Relaxed surfaces of NaBi2Co12Fe10 (P4/mmm)

Miller indices refer to the conventional cell with roughly a = 4.0 Å, c = 21.3 Å. A slab's termination, or an adsorbate's site, needn't be the most stable one. Unless it was free, the lattice is the bulk crystal's, which may come from another functional.

A (101) slab (6 Bi, 36 Co, 30 Fe and 3 Na atoms, net moment 150.4 μB), relaxed in r2SCAN with the first 30 atoms held:
75
Lattice="4.0115 0 0 0 21.6396 0 0 0 27.6012" pbc="T T F"
Fe 0 12.501 11.537
Co 0 2.454 11.683
Co 2.006 13.861 11.794
Fe 2.006 3.743 11.926
Fe 0 15.301 12.065
Co 0 5.176 12.196
Co 2.006 16.583 12.307
Fe 2.006 6.539 12.453
Co 0 7.942 12.718
Fe 2.006 9.332 12.981
Na 0 20.152 12.981
Co 0 10.723 13.243
Fe 2.006 12.126 13.508
Co 2.006 2.082 13.654
Co 0 13.489 13.765
Fe 0 3.364 13.896
Fe 2.006 14.922 14.035
Co 2.006 4.804 14.167
Co 0 16.211 14.278
Fe 0 6.164 14.424
Bi 2.006 17.965 14.609
Co 2.006 7.571 14.689
Fe 0 8.961 14.952
Co 2.006 10.351 15.214
Bi 2.006 21.596 15.294
Fe 0 11.757 15.479
Co 0 1.71 15.625
Co 2.006 13.117 15.736
Fe 2.006 3 15.868
Fe 0 14.557 16.007
Bi 2.006 2.147 6.771
Co 0 3.402 7.825
Fe 2.006 4.674 8.005
Co 0 5.997 8.362
Fe 2.006 7.358 8.523
Na 0 0.392 8.783
Co 0 8.716 8.871
Fe 2.006 10.102 9.045
Co 0 11.459 9.392
Co 2.006 2.87 9.619
Fe 2.006 12.857 9.564
Co 0 14.204 9.903
Fe 0 4.159 9.98
Fe 2.006 15.599 10.087
Co 2.006 5.586 10.242
Bi 2.006 18.544 10.297
Co 0 16.878 10.441
Fe 0 6.948 10.488
Co 2.006 8.335 10.764
Fe 0 9.722 11.003
Bi 2.006 0.711 11.323
Co 2.006 11.101 11.286
Co 0 4.446 16.122
Co 2.006 15.853 16.296
Fe 2.006 5.813 16.396
Co 0 7.196 16.65
Fe 2.006 8.569 16.932
Na 0 19.073 16.956
Co 0 9.951 17.168
Fe 2.006 11.325 17.433
Co 2.006 1.469 17.56
Co 0 12.694 17.687
Fe 0 2.777 17.826
Fe 2.006 14.106 17.947
Co 2.006 4.095 18.009
Fe 0 5.422 18.369
Co 0 15.359 18.368
Co 2.006 6.829 18.54
Bi 2.006 17.163 18.721
Fe 0 8.192 18.896
Co 2.006 9.586 19.06
Fe 0 10.942 19.417
Co 2.006 12.298 19.562
Fe 0 13.546 19.932
Co 2.006 14.879 20.111

A (111) slab (8 Bi, 48 Co, 40 Fe and 4 Na atoms, net moment 204.6 μB), relaxed in r2SCAN with the first 40 atoms held:
100
Lattice="5.6732 0 0 2.8366 21.4529 0 0 0 26.9923" pbc="T T F"
Fe 2.837 7.343 11.251
Fe 5.673 7.346 11.252
Fe 2.837 10.164 11.628
Fe 5.673 10.164 11.628
Fe 2.837 12.985 12.004
Fe 5.673 12.982 12.003
Co 1.418 3.038 12.108
Co 4.255 3.038 12.108
Fe 2.837 15.809 12.381
Fe 5.673 15.802 12.38
Co 1.418 5.784 12.474
Co 4.255 5.784 12.474
Co 1.418 8.574 12.846
Co 4.255 8.574 12.846
Bi 5.673 18.872 12.789
Na 2.837 20.703 13.033
Co 4.255 11.378 13.22
Co 7.091 11.378 13.22
Bi 2.837 1.081 13.278
Co 4.255 14.169 13.593
Co 7.091 14.169 13.593
Fe 5.673 4.144 13.686
Fe 2.837 4.151 13.687
Co 4.255 16.915 13.959
Co 7.091 16.915 13.959
Fe 2.837 6.97 14.063
Fe 5.673 6.968 14.063
Fe 2.837 9.789 14.439
Fe 5.673 9.789 14.439
Fe 2.837 12.607 14.815
Fe 5.673 12.609 14.815
Co 1.418 2.663 14.92
Co 4.255 2.663 14.92
Fe 2.837 15.427 15.191
Fe 5.673 15.434 15.192
Co 1.418 5.409 15.286
Co 4.255 5.409 15.286
Bi 2.837 18.496 15.601
Co 1.418 8.199 15.658
Co 4.255 8.199 15.658
Bi 2.837 2.719 6.974
Na 5.673 1.375 7.254
Fe 2.837 5.126 8.091
Fe 5.673 4.894 8.175
Fe 2.837 7.674 8.474
Fe 5.673 7.844 8.477
Fe 5.673 10.436 8.839
Fe 2.837 10.633 8.862
Fe 2.837 13.227 9.199
Fe 5.673 13.421 9.235
Co 1.49 3.438 9.253
Co 4.183 3.438 9.253
Bi 2.837 18.891 9.497
Fe 2.837 16.139 9.592
Fe 5.673 16.092 9.645
Co 1.397 6.178 9.657
Co 4.276 6.178 9.657
Co 1.425 8.958 10.028
Co 4.248 8.958 10.028
Na 5.673 20.88 10.044
Co 4.264 11.755 10.394
Co 7.082 11.755 10.394
Bi 5.673 1.464 10.46
Co 4.248 14.541 10.761
Co 7.099 14.541 10.761
Fe 2.837 4.543 10.904
Fe 5.673 4.512 10.886
Co 4.247 17.276 11.1
Co 7.099 17.276 11.1
Co 4.254 11.001 15.986
Co 7.093 11.001 15.986
Na 5.673 20.308 16.167
Bi 5.673 0.801 16.323
Co 4.265 13.771 16.351
Co 7.081 13.771 16.351
Fe 5.673 3.829 16.509
Fe 2.837 3.888 16.451
Co 4.241 16.534 16.797
Co 7.105 16.534 16.797
Fe 5.673 6.616 16.946
Fe 2.837 6.613 16.958
Fe 2.837 9.406 17.283
Fe 5.673 9.409 17.276
Fe 2.837 12.179 17.664
Fe 5.673 12.174 17.653
Co 1.563 2.539 17.775
Co 4.11 2.539 17.775
Fe 2.837 14.92 17.905
Co 1.385 4.993 18.031
Co 4.289 4.993 18.031
Fe 5.673 14.974 17.987
Co 1.408 7.877 18.385
Co 4.265 7.877 18.385
Co 1.412 10.606 18.731
Co 4.261 10.606 18.731
Bi 5.673 17.879 18.662
Co 4.292 13.43 19.13
Co 7.055 13.43 19.13
Co 4.101 15.845 19.562
Co 7.246 15.845 19.562

A (102) slab (6 Bi, 36 Co, 30 Fe and 3 Na atoms, net moment 150.6 μB), relaxed in r2SCAN with the first 43 atoms held:
75
Lattice="4.0115 0 0 0 22.7277 0 0 0 29.7753" pbc="T T F"
Co 0 1.274 11.793
Co 2.006 7.208 11.888
Co 0 13.197 12.004
Fe 2.006 2.502 12.257
Fe 0 8.532 12.388
Na 0 19.896 12.388
Fe 2.006 14.561 12.519
Co 0 3.866 12.771
Co 2.006 9.855 12.887
Co 0 15.789 12.982
Fe 2.006 5.163 13.261
Fe 0 11.194 13.392
Bi 2.006 17.459 13.612
Co 2.006 0.566 13.67
Co 0 6.5 13.765
Co 2.006 12.489 13.881
Fe 0 1.787 14.131
Fe 2.006 7.824 14.264
Fe 0 13.86 14.398
Co 2.006 3.158 14.648
Co 0 9.147 14.764
Co 2.006 15.081 14.859
Bi 2.006 20.916 14.917
Fe 0 4.453 15.137
Fe 2.006 10.484 15.268
Co 0 22.586 15.547
Co 2.006 5.792 15.642
Co 0 11.781 15.758
Fe 2.006 1.086 16.01
Fe 0 7.116 16.141
Na 0 18.479 16.141
Fe 2.006 13.145 16.272
Co 0 2.45 16.525
Co 2.006 8.439 16.64
Co 0 14.373 16.735
Fe 2.006 3.747 17.014
Fe 0 9.778 17.146
Bi 2.006 16.043 17.366
Co 2.006 21.878 17.423
Co 0 5.084 17.518
Co 2.006 11.073 17.634
Fe 0 0.371 17.884
Fe 2.006 6.407 18.018
Bi 2.006 1.868 6.871
Co 0 2.899 8.154
Fe 2.006 4.104 8.558
Na 0 22.686 8.675
Co 0 5.344 9.136
Fe 2.006 6.652 9.522
Co 2.006 2.056 9.849
Co 0 7.929 10.107
Fe 0 3.25 10.414
Fe 2.006 9.26 10.518
Co 2.006 4.609 10.917
Co 0 10.54 11.1
Bi 2.006 22.299 11.159
Fe 0 5.902 11.392
Fe 2.006 11.892 11.514
Fe 0 12.441 18.173
Co 2.006 1.742 18.325
Co 0 7.712 18.498
Co 2.006 13.659 18.625
Fe 0 3.034 18.883
Fe 2.006 9.018 18.999
Co 2.006 4.39 19.3
Co 0 10.318 19.489
Fe 0 5.679 19.889
Fe 2.006 11.661 19.984
Co 2.006 7.017 20.297
Co 0 12.82 20.634
Fe 0 8.293 20.887
Bi 2.006 14.577 21.118
Co 2.006 9.606 21.263
Fe 0 10.775 21.853
Co 2.006 12.099 22.229

A (100) slab (6 Bi, 36 Co, 30 Fe and 3 Na atoms, net moment 150.4 μB), relaxed in r2SCAN with the first 25 atoms held:
75
Lattice="4.0115 0 0 0 21.2645 0 0 0 24.8489" pbc="T T F"
Bi 2.006 1.847 11.422
Co 0 3.632 11.422
Fe 2.006 4.944 11.422
Co 0 6.403 11.422
Fe 2.006 7.789 11.422
Co 0 9.218 11.422
Fe 2.006 10.632 11.422
Co 0 12.047 11.422
Fe 2.006 13.476 11.422
Co 0 14.862 11.422
Fe 2.006 16.32 11.422
Co 0 17.632 11.422
Bi 2.006 19.417 11.422
Na 0 0 13.427
Co 2.006 3.632 13.427
Fe 0 4.937 13.427
Co 2.006 6.403 13.427
Fe 0 7.787 13.427
Co 2.006 9.218 13.427
Fe 0 10.632 13.427
Co 2.006 12.047 13.427
Fe 0 13.478 13.427
Co 2.006 14.862 13.427
Fe 0 16.327 13.427
Co 2.006 17.632 13.427
Bi 2.006 2.183 6.97
Bi 2.006 19.081 6.97
Fe 2.006 5.049 7.411
Fe 2.006 7.823 7.406
Fe 2.006 10.632 7.407
Fe 2.006 13.442 7.406
Fe 2.006 16.216 7.411
Co 0 6.44 7.503
Co 0 9.232 7.496
Co 0 12.033 7.496
Co 0 14.824 7.503
Co 0 3.733 7.553
Co 0 17.531 7.553
Na 0 0 8.925
Co 2.006 3.636 9.372
Fe 0 4.982 9.448
Co 2.006 6.421 9.422
Fe 0 7.809 9.408
Co 2.006 9.224 9.425
Fe 0 10.632 9.403
Co 2.006 12.04 9.425
Fe 0 13.456 9.408
Co 2.006 14.844 9.422
Fe 0 16.283 9.448
Co 2.006 17.628 9.372
Fe 2.006 5.023 15.409
Co 0 6.447 15.425
Fe 2.006 7.839 15.427
Co 0 9.235 15.422
Fe 2.006 10.632 15.444
Co 0 12.029 15.422
Fe 2.006 13.426 15.427
Co 0 14.817 15.425
Fe 2.006 16.242 15.409
Bi 2.006 1.866 15.493
Bi 2.006 19.398 15.493
Co 0 3.712 15.634
Co 0 17.552 15.634
Na 0 0 17.277
Co 2.006 6.481 17.337
Co 2.006 9.236 17.348
Co 2.006 12.029 17.348
Co 2.006 14.783 17.337
Co 2.006 3.829 17.366
Fe 0 7.844 17.45
Fe 0 13.42 17.45
Co 2.006 17.435 17.366
Fe 0 5.19 17.49
Fe 0 10.632 17.452
Fe 0 16.075 17.49

A (113) slab (8 Bi, 48 Co, 40 Fe and 4 Na atoms, net moment 203.9 μB), relaxed in r2SCAN with the first 50 atoms held:
100
Lattice="5.6732 0 0 2.8366 22.9041 0 0 0 28.754" pbc="T T F"
Fe 2.837 2.483 11.848
Fe 5.673 2.476 11.845
Bi 2.837 18.027 11.958
Co 1.418 6.977 12.119
Co 4.255 6.977 12.119
Fe 2.837 11.459 12.385
Fe 5.673 11.457 12.384
Co 4.255 15.843 12.611
Co 7.091 15.843 12.611
Na 5.673 19.742 12.644
Co 1.418 0.738 12.677
Co 4.255 0.738 12.677
Fe 2.837 5.124 12.905
Fe 5.673 5.121 12.904
Co 1.418 9.604 13.17
Co 4.255 9.604 13.17
Bi 2.837 21.458 13.331
Fe 2.837 14.105 13.443
Fe 5.673 14.098 13.441
Co 1.418 3.31 13.706
Co 4.255 3.31 13.706
Fe 2.837 7.763 13.961
Fe 5.673 7.763 13.961
Co 4.255 12.217 14.216
Co 7.091 12.217 14.216
Fe 2.837 1.422 14.479
Fe 5.673 1.429 14.481
Bi 5.673 16.973 14.591
Co 1.418 5.923 14.752
Co 4.255 5.923 14.752
Fe 2.837 10.403 15.017
Fe 5.673 10.405 15.018
Co 4.255 14.789 15.245
Co 7.091 14.789 15.245
Na 2.837 18.688 15.278
Co 4.255 22.588 15.311
Co 7.091 22.588 15.311
Fe 2.837 4.067 15.537
Fe 5.673 4.07 15.538
Co 1.418 8.55 15.803
Co 4.255 8.55 15.803
Bi 5.673 20.404 15.964
Fe 2.837 13.044 16.074
Fe 5.673 13.051 16.077
Co 1.418 2.256 16.34
Co 4.255 2.256 16.34
Fe 2.837 6.709 16.595
Fe 5.673 6.709 16.595
Co 1.418 11.163 16.849
Co 4.255 11.163 16.849
Co 1.584 3.196 7.489
Co 4.089 3.196 7.489
Bi 5.673 1.028 7.812
Co 1.382 5.41 8.504
Co 4.292 5.41 8.504
Fe 5.673 3.63 9.235
Fe 2.837 3.656 9.336
Co 1.415 8.048 9.584
Co 4.258 8.048 9.584
Co 1.421 1.823 10.007
Co 4.252 1.823 10.007
Na 2.837 21.452 10.017
Fe 2.837 6.254 10.231
Fe 5.673 6.255 10.244
Co 1.414 10.633 10.647
Co 4.259 10.633 10.647
Bi 5.673 22.546 10.664
Co 1.407 4.38 11.126
Co 4.266 4.38 11.126
Fe 2.837 8.854 11.288
Fe 5.673 8.854 11.291
Co 4.215 13.328 11.721
Co 7.131 13.328 11.721
Fe 2.837 0.409 17.049
Fe 5.673 0.452 17.005
Bi 2.837 15.932 17.217
Co 1.429 4.854 17.394
Co 4.244 4.854 17.394
Fe 2.837 9.326 17.614
Fe 5.673 9.334 17.614
Co 4.25 13.728 17.902
Co 7.096 13.728 17.902
Na 5.673 17.13 17.862
Fe 2.837 2.947 18.11
Fe 5.673 3.134 18.183
Co 1.409 7.463 18.434
Co 4.264 7.463 18.434
Fe 2.837 11.96 18.696
Fe 5.673 11.959 18.703
Fe 5.673 5.557 19.153
Fe 2.837 5.737 19.225
Co 1.424 10.027 19.459
Co 4.249 10.027 19.459
Bi 5.673 14.636 20.024
Fe 2.837 8.127 20.206
Fe 5.673 8.311 20.26
Co 4.216 12.463 20.579
Co 7.131 12.463 20.579
Fe 5.673 10.759 21.248
Fe 2.837 10.72 21.258

A (112) slab (8 Bi, 48 Co, 40 Fe and 4 Na atoms, net moment 204.1 μB), relaxed in r2SCAN with the first 46 atoms held:
100
Lattice="5.6732 0 0 0 22.0083 0 0 0 28.4814" pbc="T T F"
Bi 0 18.03 11.939
Co 1.418 1.682 11.981
Co 4.255 1.682 11.981
Co 1.418 13.263 12.135
Co 4.255 13.263 12.135
Fe 0 8.811 12.415
Fe 2.837 8.811 12.415
Na 2.837 19.815 12.415
Co 1.418 4.358 12.695
Co 4.255 4.358 12.695
Co 1.418 15.939 12.849
Co 4.255 15.939 12.849
Bi 0 21.6 12.891
Fe 0 11.56 13.149
Fe 2.837 11.558 13.148
Co 1.418 7.078 13.421
Co 4.255 7.078 13.421
Fe 0 2.584 13.69
Fe 2.837 2.577 13.688
Fe 0 14.313 13.883
Fe 2.837 14.306 13.881
Co 1.418 9.812 14.15
Co 4.255 9.812 14.15
Fe 0 5.332 14.423
Fe 2.837 5.33 14.422
Co 1.418 0.95 14.722
Co 4.255 0.95 14.722
Bi 2.837 17.299 14.68
Co 1.418 12.532 14.876
Co 4.255 12.532 14.876
Fe 0 8.079 15.156
Fe 2.837 8.079 15.156
Na 0 19.083 15.156
Co 1.418 3.627 15.436
Co 4.255 3.627 15.436
Co 1.418 15.208 15.59
Co 4.255 15.208 15.59
Bi 2.837 20.868 15.632
Fe 0 10.827 15.889
Fe 2.837 10.829 15.89
Co 1.418 6.347 16.162
Co 4.255 6.347 16.162
Fe 0 1.846 16.429
Fe 2.837 1.852 16.431
Fe 0 13.575 16.622
Fe 2.837 13.582 16.624
Bi 0 1.91 6.99
Fe 0 4.216 8.277
Fe 2.837 4.158 8.315
Fe 2.837 6.747 8.967
Fe 0 6.947 9.01
Co 1.39 2.526 9.196
Co 4.283 2.526 9.196
Na 0 21.536 9.41
Fe 0 9.451 9.687
Fe 2.837 9.638 9.737
Co 1.421 5.144 9.976
Co 4.252 5.144 9.976
Bi 2.837 0.423 10.067
Fe 2.837 12.167 10.409
Fe 0 12.359 10.461
Co 1.429 7.832 10.678
Co 4.244 7.832 10.678
Fe 0 3.337 10.976
Fe 2.837 3.33 10.975
Fe 0 15.012 11.21
Fe 2.837 14.974 11.258
Co 1.407 10.554 11.397
Co 4.266 10.554 11.397
Fe 0 6.086 11.71
Fe 2.837 6.08 11.719
Co 1.417 9.077 16.843
Co 4.256 9.077 16.843
Fe 0 4.597 17.228
Fe 2.837 4.562 17.247
Co 1.416 0.35 17.491
Co 4.258 0.35 17.491
Bi 0 16.536 17.457
Co 1.429 11.777 17.561
Co 4.244 11.777 17.561
Fe 0 7.319 17.926
Fe 2.837 7.317 17.922
Na 2.837 17.651 17.987
Co 1.356 2.815 18.083
Co 4.317 2.815 18.083
Co 1.417 14.447 18.37
Co 4.256 14.447 18.37
Fe 2.837 10.017 18.641
Fe 0 10.023 18.652
Co 1.429 5.65 18.823
Co 4.244 5.65 18.823
Fe 0 12.708 19.253
Fe 2.837 12.743 19.351
Co 1.42 8.327 19.514
Co 4.253 8.327 19.514
Co 1.456 11.054 20.274
Co 4.217 11.054 20.274
Bi 2.837 15.479 20.472
Co 1.251 13.367 21.041
Co 4.422 13.367 21.041

A (112) slab (8 Bi, 48 Co, 40 Fe and 4 Na atoms, net moment 204.2 μB), relaxed in r2SCAN with the first 43 atoms held:
100
Lattice="5.6732 0 0 0 22.0083 0 0 0 27.685" pbc="T T F"
Co 1.418 7.809 11.59
Co 4.255 7.809 11.59
Fe 0 3.308 11.857
Fe 2.837 3.315 11.859
Fe 0 15.037 12.051
Fe 2.837 15.044 12.053
Co 1.418 10.543 12.32
Co 4.255 10.543 12.32
Fe 0 6.061 12.592
Fe 2.837 6.063 12.593
Bi 0 18.03 12.849
Co 1.418 1.682 12.891
Co 4.255 1.682 12.891
Co 1.418 13.263 13.045
Co 4.255 13.263 13.045
Fe 0 8.811 13.325
Fe 2.837 8.811 13.325
Na 2.837 19.815 13.325
Co 1.418 4.358 13.606
Co 4.255 4.358 13.606
Co 1.418 15.939 13.759
Co 4.255 15.939 13.759
Bi 0 21.6 13.802
Fe 0 11.56 14.059
Fe 2.837 11.558 14.058
Co 1.418 7.078 14.331
Co 4.255 7.078 14.331
Fe 0 2.584 14.6
Fe 2.837 2.577 14.598
Fe 0 14.313 14.794
Fe 2.837 14.306 14.792
Co 1.418 9.812 15.06
Co 4.255 9.812 15.06
Fe 0 5.332 15.333
Fe 2.837 5.33 15.333
Co 1.418 0.95 15.632
Co 4.255 0.95 15.632
Bi 2.837 17.299 15.59
Co 1.418 12.532 15.786
Co 4.255 12.532 15.786
Fe 0 8.079 16.066
Fe 2.837 8.079 16.066
Na 0 19.083 16.066
Co 1.574 3.43 7.487
Co 4.099 3.43 7.487
Na 2.837 0.152 7.864
Bi 0 1.28 8.025
Co 1.386 5.776 8.189
Co 4.287 5.776 8.189
Co 1.405 8.567 8.949
Co 4.268 8.567 8.949
Fe 0 4.12 9.151
Fe 2.837 4.154 9.239
Co 1.404 11.233 9.653
Co 4.27 11.233 9.653
Fe 0 6.854 9.809
Fe 2.837 6.855 9.795
Bi 2.837 18.557 9.973
Co 1.412 2.409 10.119
Co 4.261 2.409 10.119
Co 1.462 14.096 10.404
Co 4.211 14.096 10.404
Na 0 20.449 10.368
Fe 2.837 9.567 10.542
Fe 0 9.569 10.551
Co 1.408 5.107 10.917
Co 4.265 5.107 10.917
Co 1.352 16.587 10.918
Co 4.321 16.587 10.918
Bi 2.837 0.301 11.082
Fe 0 12.328 11.233
Fe 2.837 12.302 11.241
Co 1.415 3.614 16.366
Co 4.258 3.614 16.366
Co 1.424 15.202 16.519
Co 4.249 15.202 16.519
Fe 0 10.809 16.763
Fe 2.837 10.8 16.766
Bi 2.837 21.128 16.924
Co 1.429 6.335 17.083
Co 4.244 6.335 17.083
Fe 0 1.898 17.227
Fe 2.837 1.88 17.306
Fe 0 13.547 17.528
Fe 2.837 13.548 17.521
Co 1.409 9.051 17.803
Co 4.264 9.051 17.803
Fe 2.837 4.537 18.025
Fe 0 4.723 18.073
Co 1.424 11.724 18.513
Co 4.249 11.724 18.513
Bi 0 16.399 18.463
Fe 0 7.244 18.745
Fe 2.837 7.431 18.797
Co 1.452 14.294 19.317
Co 4.221 14.294 19.317
Fe 2.837 9.926 19.481
Fe 0 10.115 19.512
Fe 2.837 12.647 20.205
Fe 0 12.682 20.193

A (110) slab (8 Bi, 48 Co, 40 Fe and 4 Na atoms, net moment 204.5 μB), relaxed in r2SCAN with the first 50 atoms held:
100
Lattice="5.6732 0 0 0 21.2645 0 0 0 24.7481" pbc="T T F"
Na 2.837 0 10.247
Bi 0 1.847 10.247
Fe 0 4.944 10.247
Fe 2.837 4.937 10.247
Fe 0 7.789 10.247
Fe 2.837 7.787 10.247
Fe 0 10.632 10.247
Fe 2.837 10.632 10.247
Fe 0 13.476 10.247
Fe 2.837 13.478 10.247
Fe 0 16.32 10.247
Fe 2.837 16.327 10.247
Bi 0 19.417 10.247
Co 1.418 3.632 11.665
Co 4.255 3.632 11.665
Co 1.418 6.403 11.665
Co 4.255 6.403 11.665
Co 1.418 9.218 11.665
Co 4.255 9.218 11.665
Co 1.418 12.047 11.665
Co 4.255 12.047 11.665
Co 1.418 14.862 11.665
Co 4.255 14.862 11.665
Co 1.418 17.632 11.665
Co 4.255 17.632 11.665
Na 0 0 13.083
Bi 2.837 1.847 13.083
Fe 0 4.937 13.083
Fe 2.837 4.944 13.083
Fe 0 7.787 13.083
Fe 2.837 7.789 13.083
Fe 0 10.632 13.083
Fe 2.837 10.632 13.083
Fe 0 13.478 13.083
Fe 2.837 13.476 13.083
Fe 0 16.327 13.083
Fe 2.837 16.32 13.083
Bi 2.837 19.417 13.083
Co 1.418 3.632 14.501
Co 4.255 3.632 14.501
Co 1.418 6.403 14.501
Co 4.255 6.403 14.501
Co 1.418 9.218 14.501
Co 4.255 9.218 14.501
Co 1.418 12.047 14.501
Co 4.255 12.047 14.501
Co 1.418 14.862 14.501
Co 4.255 14.862 14.501
Co 1.418 17.632 14.501
Co 4.255 17.632 14.501
Bi 2.837 2.238 7.057
Bi 2.837 19.027 7.057
Na 0 0 7.345
Fe 2.837 4.959 7.435
Fe 0 7.731 7.429
Fe 2.837 10.632 7.419
Fe 0 13.533 7.429
Fe 2.837 16.305 7.435
Fe 0 5.04 7.497
Fe 2.837 7.897 7.459
Fe 0 10.632 7.492
Fe 2.837 13.367 7.459
Fe 0 16.224 7.497
Co 1.411 3.652 8.794
Co 4.262 3.652 8.794
Co 1.429 6.411 8.807
Co 4.244 6.411 8.807
Co 1.413 9.221 8.813
Co 4.26 9.221 8.813
Co 1.413 12.043 8.813
Co 4.26 12.043 8.813
Co 1.429 14.853 8.807
Co 4.244 14.853 8.807
Co 1.411 17.613 8.794
Co 4.262 17.613 8.794
Fe 0 4.997 15.925
Fe 2.837 5.049 15.857
Fe 2.837 16.215 15.857
Fe 0 16.268 15.925
Fe 0 7.822 15.987
Fe 2.837 7.818 15.998
Fe 0 10.632 15.961
Fe 2.837 10.632 15.964
Fe 0 13.443 15.987
Fe 2.837 13.447 15.998
Na 2.837 0 16.066
Bi 0 1.98 16.169
Bi 0 19.284 16.169
Co 1.382 6.357 17.28
Co 4.292 6.357 17.28
Co 1.415 9.256 17.253
Co 4.259 9.256 17.253
Co 1.415 12.008 17.253
Co 4.259 12.008 17.253
Co 1.382 14.907 17.28
Co 4.292 14.907 17.28
Co 1.561 3.899 17.359
Co 4.112 3.899 17.359
Co 1.561 17.366 17.359
Co 4.112 17.366 17.359

A (112) slab (8 Bi, 48 Co, 40 Fe and 4 Na atoms, net moment 204.6 μB), relaxed in r2SCAN with the first 38 atoms held:
100
Lattice="5.6732 0 0 0 22.0083 0 0 0 25.5913" pbc="T T F"
Bi 2.837 17.299 10.949
Co 1.418 0.95 10.991
Co 4.255 0.95 10.991
Co 1.418 12.532 11.145
Co 4.255 12.532 11.145
Fe 0 8.079 11.425
Fe 2.837 8.079 11.425
Na 0 19.083 11.425
Co 1.418 3.627 11.705
Co 4.255 3.627 11.705
Co 1.418 15.208 11.859
Co 4.255 15.208 11.859
Bi 2.837 20.868 11.901
Fe 0 10.827 12.158
Fe 2.837 10.829 12.159
Co 1.418 6.347 12.431
Co 4.255 6.347 12.431
Fe 0 1.846 12.698
Fe 2.837 1.852 12.7
Fe 0 13.575 12.891
Fe 2.837 13.582 12.893
Co 1.418 9.08 13.16
Co 4.255 9.08 13.16
Fe 0 4.599 13.432
Fe 2.837 4.601 13.433
Co 1.418 0.219 13.732
Co 4.255 0.219 13.732
Bi 0 16.567 13.69
Co 1.418 11.8 13.886
Co 4.255 11.8 13.886
Fe 0 7.348 14.166
Fe 2.837 7.348 14.166
Na 2.837 18.352 14.166
Co 1.418 2.896 14.446
Co 4.255 2.896 14.446
Co 1.418 14.477 14.6
Co 4.255 14.477 14.6
Bi 0 20.137 14.642
Fe 0 14.941 7.522
Fe 2.837 14.927 7.543
Co 1.418 10.561 7.786
Co 4.255 10.561 7.786
Bi 0 17.777 7.943
Fe 0 6.073 8.036
Fe 2.837 6.086 8.032
Co 1.566 2.139 8.21
Co 4.107 2.139 8.21
Co 1.423 13.258 8.459
Co 4.25 13.258 8.459
Fe 2.837 8.843 8.65
Na 2.837 19.976 8.603
Fe 0 8.846 8.657
Bi 0 21.953 8.823
Co 1.419 4.412 8.958
Co 4.255 4.412 8.958
Co 1.442 15.928 9.119
Co 4.231 15.928 9.119
Fe 0 11.541 9.396
Fe 2.837 11.531 9.395
Co 1.42 7.099 9.677
Co 4.254 7.099 9.677
Fe 0 2.626 9.965
Fe 2.837 2.632 10.036
Fe 0 14.275 10.154
Fe 2.837 14.254 10.171
Co 1.418 9.797 10.431
Co 4.255 9.797 10.431
Fe 0 5.34 10.688
Fe 2.837 5.344 10.695
Fe 0 10.084 14.897
Fe 2.837 10.088 14.903
Co 1.418 5.63 15.16
Co 4.255 5.63 15.16
Fe 0 1.173 15.42
Fe 2.837 1.152 15.438
Fe 0 12.796 15.555
Fe 2.837 12.802 15.626
Co 1.417 8.328 15.914
Co 4.256 8.328 15.914
Fe 0 3.896 16.197
Fe 2.837 3.886 16.195
Co 1.395 21.508 16.472
Co 4.278 21.508 16.472
Co 1.418 11.016 16.634
Co 4.255 11.016 16.634
Bi 2.837 15.482 16.769
Fe 0 6.584 16.942
Fe 2.837 6.581 16.934
Na 0 17.46 16.989
Co 1.414 2.169 17.133
Co 4.259 2.169 17.133
Co 1.271 13.288 17.381
Co 4.402 13.288 17.381
Fe 0 9.342 17.559
Fe 2.837 9.354 17.555
Bi 2.837 19.659 17.649
Co 1.418 4.867 17.806
Co 4.255 4.867 17.806
Fe 0 0.5 18.049
Fe 2.837 0.486 18.069
